Relaxed structures from a DFT study of the etch step (*Si)3SiH + H2(g) → (*Si)2SiH2 + *SiH (H2 breaking the Si-Si back bond) on Si(111), with one H on each top Si atom

They can include metastable forms and reference structures, such as a clean host or a free molecule. Learned potentials proposed many of the starting structures, and made any amorphous part.

A slab (H20Si54), relaxed in r2SCAN+rVV10 with the first 27 atoms held:
74
Lattice="11.531 0 0 -5.7655 9.9861 0 0 0 25" pbc="T T F"
H 1.922 1.11 6
H 5.765 1.11 6
H 9.609 1.11 6
H 0 4.438 6
H 3.844 4.438 6
H 7.687 4.438 6
H -1.922 7.767 6
H 1.922 7.767 6
H 5.766 7.767 6
Si 1.922 1.11 7.496
Si 5.765 1.11 7.496
Si 9.609 1.11 7.496
Si 0 4.438 7.496
Si 3.844 4.438 7.496
Si 7.687 4.438 7.496
Si -1.922 7.767 7.496
Si 1.922 7.767 7.496
Si 5.766 7.767 7.496
Si 0 0 8.28
Si 3.844 0 8.28
Si 7.687 0 8.28
Si -1.922 3.329 8.28
Si 1.922 3.329 8.28
Si 5.766 3.329 8.28
Si -3.844 6.657 8.28
Si 0 6.657 8.28
Si 3.844 6.657 8.28
Si 0 0.001 10.629
Si 3.843 0.001 10.628
Si 7.688 0.002 10.63
Si -1.921 3.33 10.63
Si 1.922 3.329 10.63
Si 5.766 3.33 10.629
Si -3.843 6.658 10.63
Si 0 6.659 10.629
Si 3.844 6.659 10.629
Si 0.001 2.221 11.416
Si 3.843 2.22 11.414
Si 7.688 2.22 11.418
Si -1.92 5.549 11.418
Si 1.924 5.549 11.418
Si 5.766 5.548 11.416
Si -3.844 8.877 11.416
Si 0.001 8.878 11.414
Si 3.845 8.878 11.416
Si 0.001 2.221 13.769
Si 3.844 2.22 13.766
Si 7.687 2.222 13.768
Si -1.921 5.549 13.771
Si 1.924 5.55 13.77
Si 5.767 5.55 13.769
Si -3.842 8.879 13.768
Si 0.001 8.88 13.766
Si 3.845 8.878 13.769
Si 1.924 1.112 14.53
Si 5.766 1.111 14.53
Si 9.61 1.111 14.531
Si 0.002 4.439 14.532
Si 3.846 4.438 14.53
Si 7.688 4.441 14.533
Si -1.919 7.769 14.531
Si 1.922 7.77 14.53
Si 5.769 7.77 14.529
H 1.926 1.112 16.026
H 5.768 1.108 16.026
H 9.61 1.111 16.027
H 0.002 4.439 16.028
H 3.845 4.428 16.024
H 7.684 4.441 16.03
H -1.918 7.772 16.027
H 1.919 7.773 16.025
H 5.773 7.773 16.025
H 3.858 6.901 17.936
H 3.881 6.291 18.358

A slab (H20Si54), relaxed in r2SCAN+rVV10 with the first 27 atoms held:
74
Lattice="11.531 0 0 -5.7655 9.9861 0 0 0 25" pbc="T T F"
H 1.922 1.11 6
H 5.765 1.11 6
H 9.609 1.11 6
H 0 4.438 6
H 3.844 4.438 6
H 7.687 4.438 6
H -1.922 7.767 6
H 1.922 7.767 6
H 5.766 7.767 6
Si 1.922 1.11 7.496
Si 5.765 1.11 7.496
Si 9.609 1.11 7.496
Si 0 4.438 7.496
Si 3.844 4.438 7.496
Si 7.687 4.438 7.496
Si -1.922 7.767 7.496
Si 1.922 7.767 7.496
Si 5.766 7.767 7.496
Si 0 0 8.28
Si 3.844 0 8.28
Si 7.687 0 8.28
Si -1.922 3.329 8.28
Si 1.922 3.329 8.28
Si 5.766 3.329 8.28
Si -3.844 6.657 8.28
Si 0 6.657 8.28
Si 3.844 6.657 8.28
Si 0 0 10.629
Si 3.843 0.001 10.629
Si 7.687 0.002 10.63
Si -1.922 3.329 10.629
Si 1.922 3.329 10.63
Si 5.766 3.33 10.628
Si -3.843 6.661 10.63
Si -0.001 6.658 10.628
Si 3.843 6.659 10.629
Si 0 2.221 11.414
Si 3.845 2.22 11.416
Si 7.688 2.22 11.418
Si -1.922 5.547 11.417
Si 1.922 5.549 11.417
Si 5.766 5.548 11.416
Si -3.843 8.879 11.422
Si 0.001 8.877 11.415
Si 3.844 8.878 11.415
Si 0.001 2.219 13.765
Si 3.846 2.223 13.768
Si 7.688 2.221 13.769
Si -1.92 5.548 13.768
Si 1.924 5.549 13.768
Si 5.766 5.55 13.766
Si -3.843 8.878 13.775
Si 0.002 8.879 13.765
Si 3.842 8.877 13.767
Si 1.924 1.114 14.532
Si 5.766 1.11 14.53
Si 9.611 1.11 14.529
Si 0.001 4.437 14.532
Si 3.846 4.441 14.531
Si 7.688 4.442 14.531
Si -1.918 7.768 14.531
Si 1.921 7.767 14.532
Si 5.764 7.768 14.532
H 1.923 1.126 16.027
H 5.766 1.106 16.026
H 9.617 1.11 16.025
H 0.003 4.438 16.027
H 3.851 4.44 16.025
H 7.687 4.444 16.028
H -1.904 7.764 16.026
H 1.917 7.767 16.027
H 5.755 7.761 16.026
H -3.781 8.544 17.934
H -3.837 9.272 18.064

A slab (H20Si54), relaxed in r2SCAN+rVV10 with the first 27 atoms held:
74
Lattice="11.531 0 0 -5.7655 9.9861 0 0 0 25" pbc="T T F"
H 1.922 1.11 6
H 5.765 1.11 6
H 9.609 1.11 6
H 0 4.438 6
H 3.844 4.438 6
H 7.687 4.438 6
H -1.922 7.767 6
H 1.922 7.767 6
H 5.766 7.767 6
Si 1.922 1.11 7.496
Si 5.765 1.11 7.496
Si 9.609 1.11 7.496
Si 0 4.438 7.496
Si 3.844 4.438 7.496
Si 7.687 4.438 7.496
Si -1.922 7.767 7.496
Si 1.922 7.767 7.496
Si 5.766 7.767 7.496
Si 0 0 8.28
Si 3.844 0 8.28
Si 7.687 0 8.28
Si -1.922 3.329 8.28
Si 1.922 3.329 8.28
Si 5.766 3.329 8.28
Si -3.844 6.657 8.28
Si 0 6.657 8.28
Si 3.844 6.657 8.28
Si 0.004 0.009 10.627
Si 7.683 0.01 10.627
Si 3.843 0.056 10.627
Si 9.609 3.324 10.629
Si 0.002 6.652 10.62
Si 3.844 6.673 10.626
Si 7.687 6.651 10.619
Si 2.004 3.28 10.651
Si 5.684 3.281 10.652
Si 0.027 2.237 11.391
Si 7.661 2.237 11.392
Si -1.921 5.543 11.41
Si 1.93 5.528 11.369
Si 5.759 5.529 11.368
Si -3.827 8.881 11.367
Si -0.016 8.882 11.369
Si 3.844 8.893 11.408
Si 3.844 2.168 11.687
Si 0.011 2.242 13.737
Si 7.675 2.242 13.738
Si 1.853 5.634 13.707
Si 5.84 5.646 13.705
Si -3.82 8.881 13.703
Si -0.018 8.875 13.705
Si -1.921 5.55 13.766
Si 3.844 8.918 13.758
H 3.889 3.488 14.062
Si 9.609 1.158 14.51
Si 0.007 4.447 14.539
Si 7.68 4.449 14.538
Si -1.921 7.773 14.517
Si 1.9 7.826 14.502
Si 5.793 7.835 14.502
Si 3.85 4.945 14.639
Si 1.766 0.999 14.666
Si 5.926 0.993 14.67
Si 3.846 2.014 14.695
H 9.61 1.163 16.006
H 0.032 4.456 16.034
H 7.656 4.459 16.032
H -1.921 7.804 16.013
H 1.876 7.787 15.997
H 5.817 7.793 15.997
H 1.409 0.779 16.106
H 6.285 0.773 16.108
H 3.841 2.545 16.113
H 3.854 4.938 16.124
